Relaxed structures: InSe on Cu2WS4

In the stack, the two sheets are strained by up to about 3% to share a cell.

The stack (Cu14In30S28Se30W7), relaxed in r2SCAN+rVV10:
109
Lattice="12.0489 0 0 2.2094 17.1323 0 0 0 25.2384" pbc="T T F"
S 1.729 0.588 7.017
S 5.464 1.857 7.017
S 8.931 3.031 7.011
S 0.621 4.304 7.007
S 4.086 5.479 7.014
S 7.815 6.751 7.004
S 11.288 7.935 7
S 2.978 9.203 7.014
S 6.436 10.383 7.014
S 10.176 11.656 7.013
S 13.64 12.826 7.011
S 5.325 14.1 7.015
S 8.79 15.28 7.013
S 12.53 16.541 7.011
Cu 6.023 0 8.288
Cu 9.62 1.219 8.287
W 7.2 2.442 8.294
Cu 1.183 2.45 8.288
Cu 4.773 3.668 8.295
W 2.348 4.901 8.288
Cu 8.383 4.887 8.282
Cu 11.977 6.123 8.273
Cu 3.534 7.342 8.287
W 9.553 7.339 8.272
Cu 7.129 8.565 8.28
W 4.709 9.79 8.296
Cu 10.732 9.795 8.283
Cu 2.286 11.013 8.287
Cu 5.87 12.243 8.291
W 11.908 12.244 8.292
Cu 9.486 13.468 8.287
W 7.059 14.688 8.294
Cu 13.075 14.685 8.286
Cu 4.634 15.91 8.295
W 14.256 17.13 8.296
S 7.786 0.716 9.59
S 11.452 1.727 9.579
S 2.93 3.181 9.595
S 6.62 4.167 9.59
S 10.143 5.607 9.554
S 1.755 6.635 9.567
S 5.298 8.061 9.584
S 8.972 9.068 9.562
S 12.494 10.52 9.583
S 4.121 11.509 9.6
S 7.651 12.958 9.576
S 11.322 13.973 9.586
S 2.793 15.403 9.59
S 6.472 16.411 9.595
Se 0.352 2.469 12.892
Se 4.369 2.458 12.878
Se 8.379 2.468 12.873
Se 2.398 5.881 12.9
Se 6.408 5.893 12.878
Se 10.428 5.893 12.917
Se 4.432 9.315 12.884
Se 8.444 9.318 12.912
Se 12.469 9.302 12.894
Se 2.465 12.743 12.865
Se 6.475 12.74 12.891
Se 10.497 12.728 12.878
Se 4.519 16.171 12.878
Se 8.539 16.163 12.869
Se 12.551 16.172 12.862
In 0.302 0.162 14.17
In 4.325 0.162 14.169
In 8.338 0.165 14.166
In 2.364 3.585 14.18
In 6.372 3.592 14.171
In 10.384 3.584 14.18
In 4.407 7.018 14.178
In 8.411 7.016 14.185
In 12.443 7.016 14.19
In 2.434 10.449 14.172
In 6.437 10.446 14.183
In 10.468 10.444 14.183
In 4.472 13.873 14.172
In 8.499 13.869 14.17
In 12.513 13.874 14.161
In 0.303 0.163 16.96
In 4.322 0.161 16.958
In 8.338 0.162 16.957
In 2.358 3.589 16.962
In 6.369 3.589 16.96
In 10.389 3.587 16.962
In 4.403 7.015 16.961
In 8.415 7.014 16.964
In 12.437 7.013 16.966
In 2.434 10.441 16.959
In 6.447 10.443 16.963
In 10.468 10.44 16.964
In 4.48 13.868 16.96
In 8.5 13.869 16.958
In 12.514 13.869 16.955
Se 8.373 2.459 18.25
Se 2.469 12.74 18.249
Se 10.504 12.739 18.249
Se 4.519 16.167 18.25
Se 8.537 16.165 18.25
Se 12.55 16.165 18.25
Se 0.346 2.459 18.25
Se 4.361 2.458 18.251
Se 2.393 5.885 18.255
Se 6.407 5.884 18.254
Se 10.423 5.885 18.25
Se 4.437 9.312 18.252
Se 8.454 9.314 18.251
Se 12.473 9.314 18.252
Se 6.486 12.742 18.25
